Relaxed structures from a DFT study of In on Pt's site in Pt (Fm-3m)

They can include metastable forms and reference structures, such as a clean host or a free molecule. Learned potentials proposed many of the starting structures, and made any amorphous part.

A periodic cell (InPt107, net moment 24.6 μB), relaxed in r2SCAN:
108
Lattice="0 0 11.821 11.821 0 0 0 11.821 0" pbc="T T T"
Pt 0.009 0 0
Pt 3.931 0 0
In 7.881 0 0
Pt 1.97 1.976 0
Pt 5.902 1.979 0
Pt 9.86 1.979 0
Pt 7.881 3.949 0
Pt 0.018 3.958 0
Pt 3.922 3.958 0
Pt 1.97 5.91 0
Pt 5.905 5.91 0
Pt 9.856 5.91 0
Pt 0.018 7.863 0
Pt 3.922 7.863 0
Pt 7.881 7.872 0
Pt 1.97 9.845 0
Pt 5.902 9.842 0
Pt 9.86 9.842 0
Pt 1.97 0 1.976
Pt 5.902 0 1.979
Pt 9.86 0 1.979
Pt -0.001 1.968 1.968
Pt 3.941 1.968 1.968
Pt 7.881 1.979 1.979
Pt 1.97 3.94 1.977
Pt 5.913 3.939 1.968
Pt 9.849 3.939 1.968
Pt 0 5.91 1.977
Pt 3.941 5.91 1.977
Pt 7.881 5.91 1.976
Pt 1.97 7.881 1.977
Pt 5.913 7.882 1.968
Pt 9.849 7.882 1.968
Pt 7.881 9.842 1.979
Pt -0.001 9.853 1.968
Pt 3.941 9.853 1.968
Pt 7.881 0 3.949
Pt 1.97 1.977 3.94
Pt 5.913 1.968 3.939
Pt 9.849 1.968 3.939
Pt 3.943 3.937 3.937
Pt 11.818 3.937 3.937
Pt 1.97 5.91 3.942
Pt 5.904 5.91 3.94
Pt 9.857 5.91 3.94
Pt 3.943 7.884 3.937
Pt 11.818 7.884 3.937
Pt 1.97 9.844 3.94
Pt 5.913 9.853 3.939
Pt 9.849 9.853 3.939
Pt 0.018 0 3.958
Pt 3.922 0 3.958
Pt 7.881 3.958 3.958
Pt 7.881 7.863 3.958
Pt 1.97 0 5.91
Pt 5.905 0 5.91
Pt 9.856 0 5.91
Pt 0 1.977 5.91
Pt 3.941 1.977 5.91
Pt 7.881 1.976 5.91
Pt 1.97 3.942 5.91
Pt 5.904 3.94 5.91
Pt 9.857 3.94 5.91
Pt 0.002 5.91 5.91
Pt 3.938 5.91 5.91
Pt 7.881 5.91 5.91
Pt 1.97 7.879 5.91
Pt 5.904 7.881 5.91
Pt 9.857 7.881 5.91
Pt 0 9.844 5.91
Pt 3.941 9.844 5.91
Pt 7.881 9.845 5.91
Pt 0.018 0 7.863
Pt 3.922 0 7.863
Pt 7.881 0 7.872
Pt 1.97 1.977 7.881
Pt 5.913 1.968 7.882
Pt 9.849 1.968 7.882
Pt 3.943 3.937 7.884
Pt 11.818 3.937 7.884
Pt 7.881 3.958 7.863
Pt 1.97 5.91 7.879
Pt 5.904 5.91 7.881
Pt 9.857 5.91 7.881
Pt 3.943 7.884 7.884
Pt 7.881 7.863 7.863
Pt 11.818 7.884 7.884
Pt 1.97 9.844 7.881
Pt 5.913 9.853 7.882
Pt 9.849 9.853 7.882
Pt 1.97 0 9.845
Pt 5.902 0 9.842
Pt 9.86 0 9.842
Pt 7.881 1.979 9.842
Pt 1.97 3.94 9.844
Pt 0 5.91 9.844
Pt 3.941 5.91 9.844
Pt 7.881 5.91 9.845
Pt 1.97 7.881 9.844
Pt 7.881 9.842 9.842
Pt -0.001 1.968 9.853
Pt 3.941 1.968 9.853
Pt 5.913 3.939 9.853
Pt 9.849 3.939 9.853
Pt 5.913 7.882 9.853
Pt 9.849 7.882 9.853
Pt -0.001 9.853 9.853
Pt 3.941 9.853 9.853
